Relaxed structures: amorphous SiO2/HfO2 with an oxide layer of 75% Sc and 25% Cs

Each slab has the added oxide between SiO2 below and HfO2 above. Learned potentials melted, quenched and relaxed it. DFT then relaxed only its middle, for up to 12 steps.

A slab (Cs2Hf24O106Sc6Si24), relaxed in r2SCAN:
162
Lattice="10.5 0 0 0 10.5 0 0 0 29" pbc="T T F"
O 8.038 7.598 5.232
O 1.297 8.131 5.317
O 9.515 9.741 5.254
O 1.614 5.299 5.435
O 1.598 0.231 5.482
O 8.597 4.931 5.617
O 2.584 2.646 5.731
O 6.602 9.758 5.711
Si 0.568 9.525 5.815
Si 8.099 9.102 5.862
O 4.185 0.449 6.192
O 0.085 3.268 6.229
Si 1.607 3.85 6.239
Si 8.619 6.443 6.196
Si 1.216 6.733 6.158
Si 2.69 1.112 6.314
O 10.165 6.702 6.597
Si 9.147 3.828 6.693
O 7.977 2.748 6.859
Si 5.559 10.349 6.85
O 0.426 9.484 7.441
O 2.138 6.81 7.493
O 8.351 9.051 7.473
O 6.371 1.012 7.598
O 7.773 6.522 7.568
O 2.039 4.202 7.758
O 2.243 1.185 7.884
O 9.152 0.88 8.059
Si 7.746 1.691 8.054
O 5.19 9.317 8.082
O 9.245 4.48 8.201
Si 9.56 9.828 8.229
Si 2.451 5.575 8.506
Si 8.066 5.465 8.749
O 4.368 2.901 8.787
O 6.657 4.666 8.828
O 4.051 5.562 8.751
Si 3.154 1.793 9.131
Si 5.082 4.357 9.212
O 7.462 2.119 9.588
Si 4.856 9.694 9.638
O 3.815 0.441 9.738
O 1.571 5.825 9.804
O 9.839 9.58 9.824
O 2.142 2.476 10.209
O 8.537 6.003 10.176
O 6.215 10.295 10.285
O 4.417 8.364 10.437
Si 6.993 1.097 10.778
O 5.138 4.333 10.824
O 8.33 0.503 11.43
Si 1.557 5.987 11.402
Si 9.238 9.664 11.36
O 8.476 8.252 11.487
Si 8.943 6.715 11.588
O 6.248 2.058 11.825
Si 2.236 2.902 11.784
O 0.064 6.5 11.805
O 2.708 6.982 11.918
Si 5.196 3.272 12.029
O 1.821 4.486 11.98
Si 4.118 7.839 11.973
O 3.761 2.615 12.227
Cs 9.257 3.295 12.233
O 5.273 6.936 12.652
O 10.098 9.807 12.73
O 1.334 2.086 12.8
O 8.163 6.049 12.806
O 3.899 9.194 12.817
O 5.618 4.11 13.319
Hf 6.453 5.844 13.874
O 8.746 1.087 14.338
Si 9.739 10.306 14.278
Si 4.19 9.583 14.379
O 5.755 9.741 14.67
O 3.259 0.379 14.783
Hf 1.778 1.997 14.827
O 7.617 4.325 14.926
O 0.689 0.086 14.978
O 8.924 9.217 15.239
O 0.095 3.02 15.275
O 3.569 2.981 15.255
Sc 5.58 3.536 15.43
Cs 1.822 5.857 15.358
O 3.478 8.505 15.368
O 5.383 5.678 15.541
O 6.693 1.948 15.731
Sc 7.164 0.045 15.771
Hf 8.624 2.808 15.767
Hf 2.225 9.762 16.358
O 0.91 8.265 16.55
O 1.85 1.502 16.814
O 9.148 0.72 17.02
Hf 9.829 9.251 17.189
Sc 3.603 2.385 17.261
O 5.39 3.687 17.522
O 2.645 4.043 17.628
Sc 4.928 5.804 17.563
O 8.536 3.303 17.673
O 6.546 10.191 17.694
O 3.605 10.217 17.848
O 3.691 7.331 17.884
O 6.32 7.112 18.078
O 0.863 10.243 18.175
Hf 0.013 1.677 18.285
Hf 5.264 8.82 18.46
O 8.835 8.735 18.747
O 0.256 3.565 18.909
O 3.811 2.305 19.305
O 9.222 5.731 19.377
Sc 7.711 0.147 19.492
Hf 2.186 3.742 19.505
Sc 7.85 7.08 19.531
Hf 5.425 3.494 19.564
Hf 8.794 3.885 19.587
O 4.078 5.185 19.565
Hf 2.488 10.308 19.603
O 9.182 1.534 19.688
Hf 2.803 7.037 19.689
O 1.47 1.636 19.965
O 6.552 1.894 20.037
O 6.807 4.968 19.974
O 3.966 8.826 20
O 1.501 5.535 20.108
O 1.474 8.63 20.051
O 6.601 8.9 20.056
O 2.677 0.045 21.705
O 7.927 0.045 21.709
O 2.674 3.545 21.707
O 7.926 3.545 21.711
O 2.677 7.045 21.703
O 7.928 7.044 21.709
O 0.148 0.045 21.897
O 5.399 0.045 21.901
O 0.147 3.546 21.901
O 5.397 3.543 21.901
O 0.148 7.046 21.9
O 5.401 7.044 21.9
Hf 1.263 1.796 22.188
Hf 6.514 1.795 22.193
Hf 1.262 5.297 22.187
Hf 6.513 5.293 22.191
Hf 1.264 8.795 22.186
Hf 6.515 8.795 22.191
Hf 3.927 0.043 23.291
Hf 9.18 0.044 23.292
Hf 3.926 3.543 23.291
Hf 9.177 3.544 23.295
Hf 3.927 7.044 23.288
Hf 9.178 7.045 23.293
O 2.631 1.797 23.663
O 5.074 1.794 23.718
O 7.883 1.797 23.668
O 10.325 1.793 23.715
O 2.631 5.299 23.662
O 5.072 5.293 23.713
O 7.881 5.296 23.667
O 10.324 5.295 23.716
O 2.632 8.798 23.66
O 5.074 8.793 23.713
O 7.883 8.797 23.666
O 10.325 8.795 23.713

A slab (Cs2Hf24O106Sc6Si24), relaxed in r2SCAN:
162
Lattice="10.5 0 0 0 10.5 0 0 0 29" pbc="T T F"
O 3.55 8.438 5.138
O 6.117 7.909 5.199
O 0.806 8.001 5.332
O 8.722 7.001 5.37
O 2.307 5.9 5.579
O 5.354 0.035 5.797
O 6.654 5.325 5.84
Si 2.321 7.546 5.76
Si 4.986 8.916 5.824
Si 7.18 6.887 5.93
O 6.625 2.439 6.202
Si 10.06 7.42 6.236
Si 6.469 0.862 6.722
O 7.717 10.283 6.666
O 0.992 3.598 6.773
Si 6.401 3.985 6.783
Si 1.484 5.181 6.827
O 0.138 6.085 6.997
O 9.618 8.591 7.288
O 4.889 4.062 7.352
O 7.299 7.582 7.416
O 2.421 7.739 7.375
O 4.834 8.659 7.431
Si 8.091 9.01 7.653
O 7.447 4.266 7.982
Si 1.266 2.675 8.108
O 2.571 5.163 8.053
O 0.709 1.144 8.22
Si 3.432 8.661 8.225
O 2.777 10.134 8.218
O 6.251 1.048 8.347
O 2.889 2.609 8.299
Si 3.678 4.028 8.419
O 0.668 3.806 9.134
O 7.797 9.468 9.162
O 8.787 1.332 9.321
Si 7.386 0.548 9.424
Si 7.378 4.953 9.442
O 3.911 7.712 9.503
O 6.436 6.313 9.65
Si 2.406 0.009 9.868
O 4.103 4.249 9.947
O 8.929 5.218 9.869
Si 10.261 1.381 10.14
Si 10.233 4.324 10.302
O 6.871 3.773 10.402
Si 5.195 7.182 10.354
O 3.917 0.076 10.549
O 1.465 1.191 10.531
O 1.632 9.182 10.577
O 6.555 0.518 10.796
O 9.967 2.861 10.952
O 5.678 8.553 11.102
O 0.477 5.365 11.273
Si 5.285 10.155 11.345
O 9.704 0.506 11.516
Si 4.196 4.614 11.506
O 4.742 6.159 11.551
Cs 8.519 7.682 11.862
Si 6.827 3.564 12.004
O 5.172 3.532 12.232
O 2.111 7.199 12.212
Si 1.696 8.774 12.167
O 7.862 2.35 12.343
O 2.789 4.653 12.32
Si 1.523 5.685 12.457
Si 9.28 1.567 12.709
O 7.3 4.856 12.839
O 2.652 9.815 12.931
O 5.334 10.431 12.918
O 0.385 8.823 13.204
O 0.2 2.153 13.384
Sc 2.001 1.106 13.555
O 0.765 5.606 13.855
O 8.749 0.826 14.123
Sc 6.735 0.389 14.21
Cs 4.309 7.664 14.295
O 6.332 2.494 14.444
O 3.236 2.088 14.642
Sc 7.192 4.452 14.756
O 6.859 8.869 14.79
Si 0.502 9.111 14.829
O 0.984 0.141 15.146
O 8.881 3.634 15.244
O 8.289 6.229 15.209
Sc 10.041 2.016 15.444
Sc 10.114 5.228 15.365
O 9.553 8.852 15.476
O 1.407 7.979 15.622
Hf 4.841 2.409 15.652
O 5.716 0.546 16.034
Hf 7.944 8.015 16.033
O 0.769 3.691 16.09
O 5.635 4.322 16.182
O 10.096 1.515 17.436
Hf 1.444 7.579 17.572
O 2.605 5.758 17.664
O 10.459 6.031 17.676
O 2.615 9.282 17.728
O 7.627 9.371 17.675
O 5.05 2.312 17.776
O 7.593 2.283 17.777
O 7.585 5.663 17.777
Hf 6.463 0.585 17.892
O 2.266 2.236 17.878
Hf 1.328 4.097 17.906
Hf 6.466 4.003 18.028
Sc 1.125 0.353 18.17
O 0.04 8.86 18.199
O 4.863 7.507 18.976
O 10.24 3.869 19.115
O 4.989 0.234 19.167
Hf 9.138 2.132 19.193
Hf 8.956 5.64 19.163
Hf 3.671 2.213 19.273
O 5.009 4.31 19.31
Hf 3.784 5.886 19.331
Hf 3.779 9.146 19.322
Hf 8.953 9.357 19.298
O 7.701 0.53 19.707
O 10.263 0.491 19.684
O 2.512 4.002 19.742
O 2.344 7.482 19.733
O 8.297 7.487 19.74
O 2.523 0.501 19.783
O 7.785 3.974 19.751
O 8.917 2.25 21.407
O 3.668 2.252 21.409
O 3.669 5.741 21.407
O 8.918 5.747 21.406
O 3.671 9.242 21.402
O 8.924 9.244 21.406
O 1.138 2.245 21.598
O 6.389 2.247 21.601
O 1.139 5.744 21.598
O 6.39 5.744 21.603
O 1.144 9.245 21.605
O 6.394 9.243 21.595
Hf 2.255 0.496 21.887
Hf 7.507 0.496 21.883
Hf 2.259 3.996 21.889
Hf 7.507 3.995 21.889
Hf 2.258 7.494 21.885
Hf 7.51 7.494 21.889
Hf 4.92 2.245 22.994
Hf 10.169 2.245 22.992
Hf 4.921 5.743 22.995
Hf 10.172 5.744 22.992
Hf 4.923 9.242 22.987
Hf 10.171 9.244 22.994
O 0.815 0.496 23.416
O 3.624 0.497 23.358
O 6.065 0.492 23.408
O 8.872 0.498 23.36
O 0.819 3.992 23.415
O 3.625 4.002 23.368
O 6.069 3.991 23.419
O 8.876 4.002 23.365
O 0.82 7.492 23.415
O 3.628 7.495 23.357
O 6.07 7.496 23.415
O 8.878 7.497 23.364

A slab (Cs2Hf24O106Sc6Si24), relaxed in r2SCAN:
162
Lattice="10.5 0 0 0 10.5 0 0 0 29" pbc="T T F"
O 10.174 3.996 5.197
O 0.719 6.55 5.264
O 10.313 9.225 5.357
O 7.575 3.194 5.498
O 9.475 1.37 5.588
O 2.319 4.42 5.575
O 6.128 1.006 5.675
O 4.923 3.544 5.849
Si 0.816 5 5.829
Si 9.132 2.937 5.905
Si 0.765 8.012 5.968
O 2.261 8.677 6.028
O 4.152 6.164 6.117
Si 10.264 0.127 6.242
Si 6.217 2.586 6.176
Si 3.755 4.588 6.348
O 5.412 8.695 6.251
O 3.888 0.28 6.428
O 1.303 0.606 6.457
Si 5.433 10.312 6.569
Si 2.505 10.096 6.83
Si 4.936 7.294 6.994
O 0.504 5.069 7.427
O 6.242 6.45 7.441
O 9.269 3.171 7.509
O 0.287 7.834 7.512
O 9.679 10.195 7.704
O 6.409 2.52 7.801
O 3.454 4.271 7.912
O 8.171 8.088 7.862
O 6.099 10.469 8.052
Si 9.75 4.507 8.294
O 4.032 7.667 8.298
Si 9.619 8.668 8.262
O 8.523 5.543 8.42
Si 7.463 6.754 8.434
O 2.544 9.824 8.422
Si 6.594 1.3 8.862
Si 3.932 3.317 9.297
Si 3.276 8.673 9.293
O 4.939 1.981 9.473
O 10.408 4.178 9.741
O 7.896 1.27 9.767
O 2.392 2.896 9.844
O 9.795 8.457 9.835
O 6.877 7.045 9.892
O 2.212 7.861 10.222
O 4.342 9.389 10.25
O 4.582 4.462 10.27
Si 0.953 3.204 10.53
O 0.005 1.849 10.742
Si 8.983 1.275 11.04
Si 9.487 8.703 11.401
Si 6.819 7.09 11.501
O 9.027 10.242 11.525
Si 5.097 4.513 11.822
Si 1.91 7.916 11.812
Si 4.634 9.287 11.843
O 8.297 7.711 11.938
O 1.261 3.879 12.009
O 6.328 5.612 11.982
O 5.66 8.051 12.058
O 0.44 8.563 12.133
O 8.321 2.14 12.208
O 5.232 0.146 12.363
O 5.62 3.129 12.368
O 1.797 6.464 12.489
O 3.13 8.818 12.482
O 3.759 4.872 12.697
Si 2.158 4.947 12.961
Sc 6.341 1.597 13.239
Sc 9.2 3.513 13.469
O 9.356 5.472 13.529
Cs 2.534 1.314 13.702
O 1.843 4.667 14.5
O 9.29 0.05 14.726
O 5.294 1.339 14.812
O 10.45 2.815 14.757
O 7.739 2.988 14.803
O 6.255 9.024 14.925
Si 8.945 6.021 14.966
O 7.306 5.818 15.178
Cs 1.74 7.92 15.342
O 9.297 7.511 15.497
Sc 8.173 9.243 15.584
Sc 9.021 1.582 15.842
Sc 5.782 7.296 15.928
O 9.723 5.154 16.154
Hf 5.396 10.48 16.179
Hf 0.929 3.894 16.258
Hf 7.014 4.119 16.423
O 3.437 0.286 16.741
O 7.393 0.252 16.678
O 4.369 8.441 16.712
O 5.272 5.465 16.941
O 2.604 2.811 16.963
O 0.182 1.966 17.105
O 5.588 2.797 17.213
O 2.33 5.388 17.174
O 7.144 7.983 17.166
O 8.166 2.69 17.495
Sc 8.978 6.977 17.693
Hf 3.974 4.09 17.769
O 7.698 5.406 17.848
Hf 2.018 1.005 17.881
O 1.667 9.403 17.856
O 9.184 9.14 18.071
O 5.512 10.393 18.406
O 0.322 4.132 18.514
Hf 3.821 9.069 18.553
O 0.128 7.119 18.805
Hf 7.186 9.308 18.827
Hf 9.764 2.497 18.938
Hf 6.664 2.365 19
Hf 1.59 5.753 19.019
Hf 6.311 6.056 19.139
O 5.408 7.844 19.163
Hf 0.314 9.184 19.233
O 0.282 0.716 19.277
O 5.535 4.138 19.287
O 3.088 0.434 19.462
O 7.943 0.713 19.498
O 2.943 4.24 19.483
O 2.756 7.479 19.474
O 8.171 3.621 19.637
O 7.942 7.402 19.551
O 1.541 2.269 21.135
O 6.792 2.271 21.139
O 1.533 5.755 21.138
O 6.782 5.755 21.14
O 1.54 9.259 21.137
O 6.792 9.259 21.138
O 4.066 2.264 21.332
O 9.315 2.261 21.329
O 4.059 5.763 21.339
O 9.309 5.757 21.334
O 4.062 9.26 21.333
O 9.316 9.256 21.326
Hf 2.951 0.513 21.621
Hf 8.202 0.508 21.62
Hf 2.945 4.012 21.625
Hf 8.192 4.008 21.625
Hf 2.945 7.51 21.625
Hf 8.197 7.506 21.622
Hf 0.283 2.26 22.717
Hf 5.534 2.263 22.722
Hf 0.278 5.756 22.721
Hf 5.529 5.761 22.725
Hf 0.282 9.256 22.717
Hf 5.532 9.26 22.719
O 1.573 0.512 23.086
O 4.385 0.512 23.147
O 6.825 0.513 23.086
O 9.635 0.506 23.145
O 1.569 4.009 23.095
O 6.819 4.012 23.1
O 1.57 7.508 23.092
O 6.822 7.508 23.09
O 9.631 7.509 23.15
O 4.378 4.012 23.154
O 9.628 4.007 23.151
O 4.381 7.515 23.155

A slab (Cs2Hf24O106Sc6Si24), relaxed in r2SCAN:
162
Lattice="10.5 0 0 0 10.5 0 0 0 29" pbc="T T F"
O 3.506 0.895 5.067
O 6.03 0.002 5.194
O 0.724 1.404 5.218
O 8.492 1.073 5.295
O 3.828 8.836 5.506
Si 4.524 10.298 5.73
Si 2.151 1.126 5.95
Si 7.138 0.727 6.14
Si 9.848 1.529 6.075
O 7.426 4.479 6.124
O 1.508 7.546 6.068
O 4.62 3.964 6.179
O 1.972 4.996 6.276
O 9.909 5.659 6.358
O 9.697 3.078 6.481
Si 2.565 8.672 6.551
O 6.497 2.115 6.711
Si 0.924 6.165 6.742
O 1.912 10.171 6.672
O 2.488 2.455 6.846
Si 6.124 3.7 6.782
Si 3.104 3.962 6.847
Si 8.919 4.444 6.829
O 7.571 10.186 7.324
O 4.598 0.019 7.368
O 9.974 0.565 7.388
O 3.237 8.404 8.025
Si 8.942 10.105 8.206
O 6.092 4.233 8.326
O 3.309 4.565 8.312
O 0.801 6.593 8.311
O 8.658 4.427 8.448
O 9.435 8.549 8.44
Si 4.135 9.627 8.653
Si 10.422 7.556 9.286
O 5.491 9.048 9.324
Si 7.323 4.146 9.404
O 8.797 0.324 9.633
O 0.994 4.361 9.806
Si 2.632 4.37 9.753
O 3.336 10.473 9.761
O 7.367 2.604 9.988
O 0.778 8.544 10.247
O 9.786 6.418 10.276
O 3.153 3.007 10.413
O 7.121 5.295 10.54
Si 7.903 1.202 10.653
O 3.104 5.648 10.659
Si 10.459 5.051 10.854
Si 6.013 9.197 10.853
O 6.729 0.146 11.078
O 6.915 7.92 11.206
O 9.391 4.032 11.442
Si 3.504 10.404 11.372
O 4.63 9.274 11.744
Si 7.093 6.383 11.782
Si 1.171 8.768 11.805
O 8.813 1.573 11.942
O 4.078 1.236 12.018
Si 3.515 2.741 11.984
Si 2.458 6.136 12.041
O 2.021 10.151 11.994
O 2.367 7.708 12.145
O 0.928 5.505 12.155
O 4.782 3.696 12.331
O 5.716 6.138 12.639
Si 8.918 3.043 12.686
O 8.334 6.393 12.792
O 2.26 2.987 12.921
O 0.025 8.632 12.886
O 7.469 3.349 13.296
Si 4.812 4.99 13.303
O 3.251 5.604 13.347
O 10.05 3.101 13.827
Sc 9.638 7.231 14.014
Sc 1.185 4.184 14.073
Hf 6.341 2.383 14.688
Cs 3.863 8.878 14.714
Cs 0.552 0.558 14.817
O 4.471 1.881 14.794
O 5.149 4.526 14.781
O 0.431 5.96 14.916
O 7.375 0.727 14.985
O 9.039 8.483 15.438
O 2.121 3.941 15.876
Sc 4.055 3.345 16.072
Hf 7.656 9.645 16.094
O 6.066 8.632 16.4
O 6.093 2.988 16.54
Sc 1.377 5.777 16.672
O 2.731 7.204 16.841
O 3.962 1.784 18.079
O 3.994 4.302 18.128
O 7.813 9.69 18.112
O 0.633 1.8 18.233
O 0.744 4.386 18.224
O 0.491 6.956 18.173
O 0.654 9.518 18.236
O 7.769 1.801 18.297
O 7.707 7.163 18.344
O 4.096 9.289 18.343
O 7.708 4.31 18.383
Hf 6.025 8.357 18.433
Hf 6.105 2.958 18.527
Hf 2.246 8.251 18.463
Hf 2.294 2.897 18.652
Sc 9.418 2.966 18.718
Sc 9.431 8.188 18.699
O 5.556 6.706 19.476
Hf 4.093 0.345 19.718
Hf 0.62 0.361 19.787
Hf 7.728 0.431 19.824
Hf 4.09 5.411 19.814
Hf 0.572 5.64 19.829
Hf 7.642 5.692 19.759
O 2.494 6.695 19.757
O 5.849 1.446 19.904
O 2.394 1.484 20.081
O 9.403 6.762 20.145
O 9.44 1.526 20.151
O 5.855 4.239 20.23
O 6.04 9.453 20.164
O 2.366 4.165 20.274
O 9.467 4.27 20.271
O 2.365 9.483 20.252
O 9.381 9.513 20.253
O 0.654 0.132 21.917
O 4.149 0.13 21.921
O 7.653 0.131 21.923
O 0.656 5.381 21.914
O 4.141 5.382 21.914
O 7.645 5.381 21.91
O 0.655 2.855 22.116
O 4.152 2.854 22.114
O 7.657 2.856 22.111
O 0.649 8.106 22.109
O 4.148 8.105 22.115
O 7.65 8.105 22.106
Hf 2.403 3.972 22.402
Hf 5.902 3.971 22.395
Hf 9.406 3.969 22.398
Hf 2.399 9.223 22.402
Hf 5.9 9.222 22.405
Hf 9.401 9.223 22.401
Hf 0.655 1.383 23.505
Hf 4.154 1.385 23.505
Hf 7.655 1.388 23.505
Hf 0.649 6.636 23.499
Hf 4.146 6.633 23.499
Hf 7.648 6.635 23.494
O 2.401 0.091 23.877
O 5.903 0.092 23.878
O 9.408 0.092 23.875
O 2.405 2.534 23.932
O 5.906 2.535 23.925
O 9.404 2.535 23.932
O 2.399 5.343 23.876
O 5.896 5.342 23.864
O 9.399 5.344 23.865
O 2.395 7.785 23.929
O 5.901 7.782 23.927
O 9.396 7.784 23.926

A slab (Cs2Hf24O106Sc6Si24), relaxed in r2SCAN:
162
Lattice="10.5 0 0 0 10.5 0 0 0 29" pbc="T T F"
O 4.682 3.587 5.148
O 3.889 1.062 5.232
O 5.248 6.187 5.225
O 7.399 4.626 5.26
O 4.439 8.883 5.322
O 2.062 2.992 5.585
Si 5.783 4.693 5.643
O 0.279 1.008 5.664
O 9.86 3.636 5.836
Si 3.622 2.554 5.871
O 8.658 9.953 5.921
O 9.553 6.292 5.994
Si 5.192 7.603 6.02
Si 4.602 10.347 6.029
O 6.201 0.14 6.197
Si 0.587 2.57 6.157
Si 8.778 4.847 6.16
O 6.732 8.081 6.297
O 0.325 8.695 6.431
Si 10.162 10.208 6.462
Si 7.301 9.563 6.699
Si 10.303 7.266 7.085
O 5.727 4.439 7.236
O 4.367 7.405 7.39
O 3.867 2.398 7.49
O 4.069 10.345 7.574
O 8.222 4.952 7.707
O 1.017 6.368 7.701
O 0.714 2.523 7.772
O 10.142 0.188 8.016
O 9.318 7.638 8.329
O 7.586 9.566 8.302
Si 6.739 4.906 8.393
Si 4.22 1.172 8.516
Si 10.347 1.604 8.783
Si 4.479 6.776 8.864
O 8.906 2.304 8.991
O 3.278 5.683 8.954
O 5.984 6.189 8.988
Si 1.681 5.933 9.086
Si 8.513 8.654 9.241
O 5.593 1.187 9.42
O 0.933 4.619 9.635
O 3.069 1.298 9.744
O 7.097 4.059 9.732
O 4.373 7.803 10.114
O 0.511 1.338 10.174
O 1.419 7.123 10.155
Si 8.268 3.057 10.264
O 7.671 7.841 10.41
O 9.149 9.678 10.358
Si 1.929 1.538 10.907
Si 6.127 1.096 10.997
O 9.485 3.752 11.138
O 7.425 2.056 11.193
Si 0.577 4.182 11.158
Si 8.014 9.106 11.419
O 1.704 3.06 11.536
O 6.728 10.108 11.456
Si 1.552 6.914 11.76
Si 4.264 7.809 11.75
O 0.733 5.528 12.108
O 3.129 6.663 12.134
O 1.827 0.519 12.15
O 5.043 1.243 12.152
O 3.545 9.244 12.174
O 1.096 8.322 12.405
O 5.547 7.887 12.664
O 8.621 8.678 12.816
Si 2.063 9.582 12.854
Cs 7.717 5.711 13.064
Sc 5.253 10.1 13.331
O 9.187 0.585 13.862
Si 8.579 9.64 14.164
O 2.186 9.599 14.424
O 6.949 9.684 14.425
O 9.195 3.879 14.884
O 4.772 0.289 15.185
Cs 3.349 5.3 15.249
Sc 9.429 1.906 15.347
O 9.2 8.846 15.393
O 0.642 0.941 16.184
O 1.273 3.553 16.209
Sc 3.11 9.929 16.181
O 7.826 1.088 16.327
Hf 10.224 4.728 16.328
O 0.747 6.395 16.282
Hf 6.27 10.005 16.353
O 4.59 8.646 16.594
Sc 10.459 9.625 16.707
O 1.814 8.999 17.458
O 9.664 2.934 17.553
Hf 1.325 2.246 17.695
O 6.817 8.656 17.85
O 2.999 0.783 17.898
O 3.13 3.35 17.988
O 6.033 0.583 18.083
O 6.293 3.108 18.122
O 9.443 5.596 18.058
O 6.4 6.023 18.121
O 2.982 6.204 18.122
O 9.615 0.316 18.206
Sc 1.123 7.128 18.176
Sc 4.72 7.251 18.243
O 9.801 8.222 18.152
Hf 8.035 1.838 18.312
Hf 4.591 2.094 18.623
Hf 8.09 7.188 18.576
O 1.044 3.432 19.387
O 4.484 8.787 19.49
Hf 6.34 4.592 19.627
Hf 2.879 4.746 19.571
Hf 2.655 9.911 19.591
Hf 9.847 4.467 19.701
Hf 6.313 9.785 19.691
O 8.152 3.393 19.752
Hf 9.918 9.631 19.76
O 1.181 8.589 19.893
O 1.085 0.661 20.038
O 4.585 3.496 20.036
O 1.031 5.882 20.009
O 8.04 8.611 20.045
O 4.519 0.737 20.144
O 7.859 0.729 20.051
O 4.627 5.983 20.072
O 8.049 5.929 20.164
O 2.796 4.816 21.757
O 6.295 4.816 21.756
O 9.79 4.817 21.759
O 2.806 10.066 21.753
O 6.307 10.066 21.758
O 9.801 10.068 21.754
O 2.799 2.095 21.947
O 6.3 2.094 21.954
O 9.799 2.098 21.951
O 2.8 7.345 21.951
O 6.302 7.345 21.953
O 9.801 7.345 21.952
Hf 1.049 0.983 22.233
Hf 4.549 0.981 22.237
Hf 8.05 0.981 22.24
Hf 1.049 6.232 22.24
Hf 4.55 6.232 22.238
Hf 8.049 6.23 22.241
Hf 2.796 3.567 23.34
Hf 6.296 3.569 23.342
Hf 9.796 3.568 23.344
Hf 2.803 8.819 23.339
Hf 6.304 8.818 23.343
Hf 9.803 8.819 23.34
O 1.042 4.863 23.713
O 4.545 4.866 23.714
O 8.04 4.863 23.717
O 1.052 10.114 23.706
O 4.554 10.117 23.714
O 8.055 10.114 23.716
O 1.048 2.42 23.764
O 4.544 2.423 23.763
O 8.048 2.421 23.768
O 1.053 7.672 23.767
O 4.552 7.675 23.763
O 8.054 7.671 23.768

A slab (Cs2Hf24O106Sc6Si24), relaxed in r2SCAN:
162
Lattice="10.5 0 0 0 10.5 0 0 0 29" pbc="T T F"
O 6.951 3.549 5.181
O 6.337 0.711 5.25
O 8.089 6.135 5.506
O 4.456 2.57 5.551
O 9.718 8.455 5.563
Si 6.037 2.273 5.692
O 7.079 8.586 5.733
O 1.895 8.942 5.715
O 0.237 0.528 5.857
Si 8.378 7.651 6.098
O 2.039 2.406 6.188
Si 7.242 4.876 6.153
O 3.613 6.975 6.242
Si 0.393 9.435 6.156
O 4.548 9.423 6.222
Si 6.135 9.835 6.172
O 5.799 5.492 6.546
Si 3.227 8.515 6.57
O 9.952 2.892 6.679
Si 0.662 1.818 6.763
Si 3.451 2.865 6.807
O 3.433 4.455 7.089
Si 4.321 5.8 7.112
O 6.229 2.314 7.29
O 8.01 4.345 7.497
O 8.595 7.397 7.686
O 6.647 10.227 7.669
O 0.296 9.447 7.769
Si 8.977 3.139 7.961
O 2.76 8.645 8.144
O 3.767 2.085 8.224
Si 6.831 1.205 8.29
O 0.946 1.65 8.374
O 8.358 1.677 8.392
O 4.397 6.359 8.609
Si 1.286 8.733 8.831
O 0.512 7.299 9.008
Si 9.397 7.069 9.125
O 9.69 3.266 9.392
O 6.01 1.375 9.645
Si 4.4 1.655 9.694
Si 0.601 2.512 9.719
O 9.609 5.648 9.889
Si 4.484 7.086 10.039
O 3.745 0.257 10.133
O 5.956 7.768 10.095
O 1.301 3.897 10.22
O 1.021 9.543 10.167
O 8.556 7.901 10.253
O 3.412 8.211 10.543
O 4.277 2.768 10.851
Si 0.214 4.96 10.926
O 0.706 1.513 10.961
O 4.143 5.809 10.975
Si 7.182 8.097 11.109
Si 3.619 9.649 11.335
Si 0.934 10.487 11.471
O 1.415 5.936 11.587
O 7.339 9.563 11.806
O 9.748 4.482 12.13
Si 2.95 5.641 12.058
O 2.337 10.165 12.195
Si 4.499 3.227 12.402
O 6.861 7.174 12.443
O 4.787 9.459 12.367
O 10.252 10.16 12.471
O 5.876 4.107 12.65
O 3.187 4.166 12.696
Sc 8.5 0.319 12.928
Sc 7.993 3.962 12.999
O 3.451 6.733 13.184
O 4.476 1.919 13.363
O 8.253 2.177 13.375
Cs 10.035 7.445 13.351
Sc 6.188 9.008 13.589
Sc 5.899 5.928 13.858
O 7.923 9.785 14.509
O 7.454 5.115 14.722
Si 3.181 6.509 14.796
Si 4.399 1.262 14.861
O 5.465 0.005 14.988
O 1.661 6.011 14.951
O 4.362 5.402 15.139
O 6.423 7.608 15.164
O 2.959 0.768 15.426
O 3.461 7.882 15.571
O 4.693 2.413 15.983
Cs 9.818 2.887 16.013
O 9.569 6.352 16.018
Hf 6.93 9.776 16.321
Hf 7.671 6.416 16.48
Hf 0.898 6.554 16.737
Sc 4.652 4.266 16.926
O 7.487 0.858 17.196
Hf 3.011 1.567 17.284
Sc 4.213 7.573 17.361
O 8.004 8.315 17.389
O 2.83 6.084 17.484
O 5.791 6.112 17.456
O 0.868 8.328 17.516
O 2.868 3.5 17.571
O 1.129 1.356 17.769
O 6.307 3.495 17.831
O 5.549 9.136 17.796
O 0.47 5.127 18.127
O 8.23 5.425 18.352
O 4.32 0.965 18.702
Hf 7.135 1.982 18.834
O 9.068 2.353 18.958
O 3.311 8.561 18.962
Hf 2.446 4.896 19.133
O 4.38 4.804 19.226
Hf 6.303 5.213 19.337
Hf 1.043 8.638 19.429
Hf 8.181 8.722 19.369
O 9.752 9.998 19.371
Hf 0.246 1.431 19.507
Hf 4.764 9.769 19.506
Hf 9.783 5.415 19.635
O 9.672 7.357 19.649
O 6.869 10.371 19.9
O 1.33 3.389 20.004
O 1.623 6.688 20.018
O 6.907 7.111 20.019
O 1.695 10.466 20.072
O 7.061 3.549 20.155
O 0.272 1.706 21.658
O 5.521 1.706 21.665
O 0.272 5.206 21.659
O 5.521 5.205 21.665
O 0.273 8.705 21.66
O 5.522 8.705 21.664
O 2.799 1.701 21.86
O 8.047 1.701 21.86
O 2.799 5.201 21.858
O 8.048 5.202 21.859
O 2.8 8.701 21.856
O 8.05 8.7 21.86
Hf 1.687 3.451 22.143
Hf 6.936 3.451 22.149
Hf 1.687 6.951 22.142
Hf 6.936 6.951 22.149
Hf 6.936 10.45 22.149
Hf 1.687 10.451 22.144
Hf 4.272 1.699 23.249
Hf 9.524 1.7 23.244
Hf 4.271 5.2 23.249
Hf 9.523 5.2 23.245
Hf 4.272 8.699 23.247
Hf 9.524 8.699 23.246
O 0.319 3.452 23.615
O 5.568 3.453 23.623
O 0.32 6.953 23.617
O 5.567 6.954 23.622
O 0.319 10.454 23.616
O 5.568 10.453 23.621
O 3.127 3.451 23.671
O 8.379 3.451 23.671
O 8.379 6.95 23.673
O 3.126 6.95 23.67
O 3.127 10.45 23.671
O 8.379 10.45 23.672
